Relaxed surfaces of SnCa3Te4 (Pm-3m)

Miller indices refer to the conventional cell with roughly a = 6.4 Å. A slab's termination, or an adsorbate's site, needn't be the most stable one. Unless it was free, the lattice is the bulk crystal's, which may come from another functional.

A (310) slab (18 Ca, 6 Sn and 24 Te atoms), relaxed in r2SCAN with the first 20 atoms held:
48
Lattice="6.3813 0 0 0 20.1793 0 0 0 29.1455" pbc="T T F"
Te 0 5.045 12.555
Ca 3.191 5.045 12.555
Te 0 15.134 12.555
Ca 3.191 15.134 12.555
Sn 0 2.018 13.564
Te 3.191 2.018 13.564
Ca 0 12.108 13.564
Te 3.191 12.108 13.564
Te 0 9.081 14.573
Ca 3.191 9.081 14.573
Te 0 19.17 14.573
Ca 3.191 19.17 14.573
Ca 0 6.054 15.582
Te 3.191 6.054 15.582
Sn 0 16.143 15.582
Te 3.191 16.143 15.582
Te 0 3.027 16.591
Ca 3.191 3.027 16.591
Te 0 13.117 16.591
Ca 3.191 13.117 16.591
Te 3.191 20.014 7.582
Sn 0 19.934 7.783
Te 0 17.078 8.509
Ca 3.191 17.133 8.629
Te 3.191 14.065 9.569
Sn 0 14.032 9.778
Ca 3.191 0.767 10.458
Te 0 1.019 10.483
Te 0 11.072 10.55
Ca 3.191 11.104 10.633
Ca 0 18.184 11.465
Te 3.191 8.046 11.573
Te 3.191 18.102 11.639
Sn 0 8.087 11.768
Ca 0 20.174 17.462
Te 3.191 10.149 17.575
Te 3.191 0.056 17.7
Sn 0 10.108 17.751
Ca 3.191 17.16 18.473
Te 0 7.029 18.637
Ca 3.191 7.281 18.621
Te 0 17.213 18.618
Ca 0 14.203 19.451
Te 3.191 14.206 19.688
Ca 3.191 11.151 20.505
Te 0 11.269 20.667
Ca 0 8.307 21.377
Te 3.191 8.2 21.638

A (210) slab (12 Ca, 4 Sn and 16 Te atoms), relaxed in r2SCAN with the first 16 atoms held:
32
Lattice="6.3813 0 0 0 14.2689 0 0 0 27.862" pbc="T T F"
Te 0 5.708 11.791
Ca 3.191 5.708 11.791
Ca 0 12.842 11.791
Te 3.191 12.842 11.791
Sn 0 2.854 13.218
Te 3.191 2.854 13.218
Te 0 9.988 13.218
Ca 3.191 9.988 13.218
Te 0 0 14.644
Ca 3.191 0 14.644
Ca 0 7.134 14.644
Te 3.191 7.134 14.644
Te 0 4.281 16.071
Ca 3.191 4.281 16.071
Sn 0 11.415 16.071
Te 3.191 11.415 16.071
Te 3.191 14.136 7.555
Sn 0 14.07 7.83
Te 0 11.34 8.957
Ca 3.191 11.427 9
Ca 3.191 1.22 10.269
Te 0 1.426 10.317
Te 3.191 8.518 10.404
Sn 0 8.56 10.593
Ca 0 1.438 17.344
Te 0 8.508 17.507
Ca 3.191 8.739 17.507
Te 3.191 1.497 17.572
Ca 3.191 12.841 18.812
Te 0 12.973 18.896
Ca 0 10.166 20.036
Te 3.191 10.081 20.351
